Relaxed structures: amorphous Hf53La25Zr12Si10 oxide

A learned potential made each cell by melting and quenching, and DFT then relaxed it at 0 K.

A cell of the glass, with its volume free (Hf18La8O64Si4Zr4), relaxed in r2SCAN+rVV10:
98
Lattice="10.873 0 0 0 10.873 0 0 0 10.873" pbc="T T T"
Hf 10.014 3.703 0.001
Hf 4.361 0.268 0.093
Si 8.442 6.162 0.29
O 3.461 6.379 0.289
O 8.164 7.718 0.288
O 8.254 0.361 0.5
O 0.269 1.862 0.504
O 0.926 4.895 0.551
O 7.037 5.37 0.706
O 3.854 9.251 0.994
O 1.527 7.87 1.109
O 9.532 5.521 1.314
La 6.652 2.956 1.406
La 6.865 9.32 1.444
Hf 1.875 9.917 1.45
O 8.978 2.881 1.463
O 5.503 7.187 1.525
La 2.693 3.271 1.618
O 5.658 0.617 1.708
Hf 9.716 0.992 1.731
O 3.099 0.694 1.87
Zr 3.439 7.437 2.108
O 0.227 10.494 2.343
O 4.631 4.616 2.596
Zr 0.207 5.507 2.687
O 0.671 3.444 2.905
O 2.162 5.869 2.932
Hf 6.036 5.896 3.061
O 10.4 7.415 3.187
O 8.588 9.464 3.235
O 7.475 4.506 3.266
O 2.554 8.888 3.424
Hf 4.719 0.819 3.506
O 6.011 2.366 3.642
O 9.379 1.481 3.663
O 7.704 7.035 3.71
Si 9.019 7.993 3.77
O 5.508 9.713 3.796
O 3.359 2.443 3.916
O 4.437 7.066 3.988
O 10.131 4.869 4.465
Hf 10.606 2.711 4.584
La 0.442 9.773 4.66
La 3.421 4.861 4.754
O 0.977 1.136 4.875
Hf 8.233 5.21 4.95
Zr 4.091 8.935 4.999
O 3.369 10.872 5.015
O 5.997 5.268 5.256
O 9.295 8.151 5.376
O 5.842 0.766 5.519
La 7.482 10.046 5.529
O 1.555 3.561 5.596
Hf 2.672 1.778 5.742
Hf 6.233 2.666 5.662
O 8.112 3.499 5.944
O 9.637 10.717 6.194
O 4.369 3.072 6.263
O 5.901 8.339 6.367
O 0.949 8.708 6.711
O 10.435 2.3 6.76
O 1.418 5.969 6.795
O 7.934 6.114 6.852
O 4.004 5.868 6.96
O 3.599 9.064 7.007
Hf 5.979 6.435 7.084
Si 10.218 0.78 7.356
La 10.134 7.157 7.433
Hf 0.865 3.915 7.504
O 9.967 4.783 7.505
O 2.314 2.272 7.808
O 6.773 2.409 7.77
Si 2.671 6.15 7.81
O 0.821 0.217 7.909
O 6.895 10.44 7.859
Hf 8.08 4.074 8.143
Zr 1.908 9.269 8.344
Hf 5.284 9.342 8.329
O 6.257 4.987 8.604
O 9.338 0.737 8.69
La 4.514 3.079 8.762
O 2.844 7.392 8.827
O 2.299 4.939 8.867
O 5.607 7.424 8.943
O 3.724 10.47 9.047
O 0.28 3.11 9.274
O 0.481 7.821 9.287
Hf 7.446 0.84 9.409
Hf 1.351 1.408 9.603
O 8.344 2.935 9.788
O 8.983 5.447 9.769
O 5.744 1.688 10.211
O 6.029 10.024 10.199
O 1.519 10.367 10.395
O 3.07 1.942 10.451
Hf 1.594 6.583 10.466
Hf 5.377 6.031 10.552
O 4.778 4.183 10.782

A cell of the glass, with its volume free (Hf19La10O67Si3Zr4), relaxed in r2SCAN+rVV10:
103
Lattice="11.1009 0 0 0 11.1009 0 0 0 11.1009" pbc="T T T"
O 10.55 3.404 0.169
Hf 7.121 4.958 0.248
Hf 6.114 8.056 0.176
Hf 3.716 5.203 0.384
O 3.892 8.373 0.363
O 7.851 9.026 0.531
O 5.519 10.294 0.611
Hf 8.715 2.238 0.661
La 1.163 1.86 0.776
O 0.668 6.001 0.759
O 5.448 6.201 0.928
O 10.129 0.826 1.231
O 8.813 5.65 1.244
O 1.464 10.62 1.212
Hf 3.444 10.265 1.295
O 10.959 8.437 1.36
O 7.297 1.067 1.599
O 4.133 3.654 1.6
Hf 5.494 2.147 1.749
O 7.019 3.542 1.711
Hf 10.558 4.701 1.73
O 3.02 6.177 2.06
Zr 7.153 10.225 2.118
Hf 10.771 10.273 2.2
O 6 8.458 2.362
O 4.119 0.636 2.533
Zr 1.24 7.384 2.47
O 0.96 3.399 2.582
O 9.462 3.093 2.682
O 2.88 8.809 2.671
Hf 4.411 7.468 2.944
O 8.901 9.86 3.103
O 10.898 6.065 3.4
O 0.449 0.493 3.571
O 0.402 8.937 3.71
O 5.352 2.603 3.763
O 5.315 5.902 3.823
La 3.593 4.287 3.882
O 6.389 10.931 3.854
Hf 10.987 2.41 4.04
La 9.178 7.709 4.288
La 7.678 3.472 4.424
O 2.144 6.432 4.447
Hf 4.781 0.738 4.623
O 9.186 1.564 5.037
O 4.247 8.022 5.034
O 1.645 3.691 5.108
O 2.957 10.925 5.056
O 10.179 3.885 5.207
Hf 0.879 10.359 5.207
O 7.641 5.685 5.259
Zr 0.425 5.427 5.363
O 7.244 8.374 5.374
Hf 6.003 6.81 5.59
La 7.855 10.688 5.698
O 0.58 1.422 5.924
O 6.462 1.738 5.888
Si 2.825 7.031 5.936
O 1.914 8.51 5.854
O 10.166 9.612 5.871
O 3.968 2.282 6.012
O 3.966 5.731 6.072
O 10.1 6.65 6.135
O 5.304 10.571 6.241
Hf 3.582 9.68 6.588
Hf 2.03 2.624 6.831
Zr 9.858 2.262 6.895
Si 5.414 2.485 6.87
O 1.566 6.224 6.921
O 8.363 3.435 7.088
O 5.702 4.043 7.097
O 1.473 10.41 7.261
O 3.611 7.694 7.468
O 6.152 6.522 7.573
La 0.059 8.26 7.601
O 0.304 3.459 7.675
O 9.09 0.561 7.78
La 8.264 5.514 7.78
O 3.078 3.937 8.089
Hf 4.486 5.425 8.07
O 5.214 1.755 8.296
O 2.439 1.572 8.477
O 3.734 10.171 8.588
O 10.258 6.395 8.952
O 9.629 9.501 9.215
Hf 1.819 10.885 9.191
Si 9.581 0.024 9.276
La 0.959 4.973 9.345
Hf 3.537 8.276 9.471
O 5.593 8.658 9.472
O 11.086 0.606 9.599
O 1.605 8.865 9.573
La 6.129 11.059 9.619
Hf 3.861 2.522 9.69
O 3.212 6.231 9.677
O 5.05 4.424 9.976
O 8.453 0.706 10.249
O 8.061 3.598 10.322
O 7.388 6.665 10.256
O 3.047 0.646 10.727
O 2.455 3.658 10.718
O 5.337 1.834 10.873
La 9.566 7.583 10.852

A cell of the glass, with its volume free (Hf18La8O64Si4Zr4), relaxed in r2SCAN+rVV10:
98
Lattice="10.8271 0 0 0 10.8271 0 0 0 10.8271" pbc="T T T"
O 10.068 5.392 0.047
O 4.437 6.229 0.003
Zr 4.851 9.956 0.043
O 7.675 2.549 0.334
O 0.696 0.029 0.539
Hf 2.557 6.735 0.722
O 8.937 0.043 0.777
O 3.382 8.633 0.83
O 5.67 4.118 0.933
O 0.852 8.115 0.902
O 2.502 2.94 1.101
O 6.419 7.761 1.076
O 3.202 0.339 1.316
O 10.216 2.649 1.285
O 9.147 8.231 1.426
O 1.17 5.587 1.659
Hf 7.614 9.494 1.687
Hf 1.886 9.703 1.815
Zr 5.752 6.144 1.943
La 4.843 2.001 1.989
Zr 10.074 6.436 1.969
O 5.71 10.263 2.02
Hf 0.946 3.589 2.254
Hf 10.026 0.871 2.418
O 7.693 5.507 2.371
O 3.587 6.09 2.518
O 10.055 4.626 3.078
O 0.993 1.769 3.171
O 0.254 10.057 3.159
O 8.397 10.543 3.256
O 4.419 3.889 3.548
O 6.675 2.326 3.572
O 2.496 8.981 3.636
O 9.179 2.137 3.706
Zr 8.076 3.948 3.678
O 5.674 7.204 3.692
Si 3.371 5.079 3.769
O 10.643 7.149 3.768
O 1.914 4.415 3.95
La 4.773 9.499 4.074
O 4.194 1.249 4.27
Hf 0.692 8.715 4.654
Hf 7.982 0.933 4.91
O 6.356 4.618 5.071
La 1.98 1.336 5.247
Hf 5.298 2.785 5.154
O 3.741 5.796 5.249
La 0.023 5.167 5.369
O 7.895 7.094 5.447
O 6.611 10.343 5.37
O 8.865 4.237 5.459
Hf 5.987 6.548 5.636
O 1.574 7.201 5.879
O 0.7 2.995 6.099
O 5.044 8.334 6.114
O 9.913 8.833 6.095
O 1.376 10 6.111
O 9.459 0.666 6.167
O 6.937 2.193 6.152
Si 2.705 6.238 6.486
Si 8.786 7.772 6.606
O 4.222 2.793 6.851
O 4.254 0.027 7.066
O 2.043 4.928 7.195
Hf 6.05 9.759 7.203
O 9.616 6.563 7.339
La 7.75 4 7.43
Hf 10.537 10.498 7.453
O 6.137 5.882 7.634
O 3.54 6.921 7.648
O 7.707 8.548 7.582
O 1.122 1.056 7.831
Hf 1.135 3.109 8.023
La 2.816 9.164 7.971
O 6.508 0.592 8.274
Hf 4.6 1.513 8.467
O 10.38 4.408 8.48
O 8.687 2.342 8.886
La 4.052 5.002 8.925
O 0.6 8.994 8.873
O 5.105 8.943 9.02
O 2.948 2.749 9.131
O 9.321 10.532 9.093
O 5.81 3.253 9.181
Hf 10.684 6.334 9.166
O 3.327 0.149 9.565
La 6.954 7.317 9.58
O 1.805 6.216 9.752
O 9.318 7.664 9.76
Hf 7.713 0.818 9.883
O 0.487 2.517 9.898
O 7.655 4.834 9.974
Hf 9.572 3.466 10.349
Si 6.641 3.687 10.549
Hf 10.187 9.323 10.547
O 7.013 9.749 10.539
O 5.477 1.094 10.557
Hf 2.07 1.467 10.628
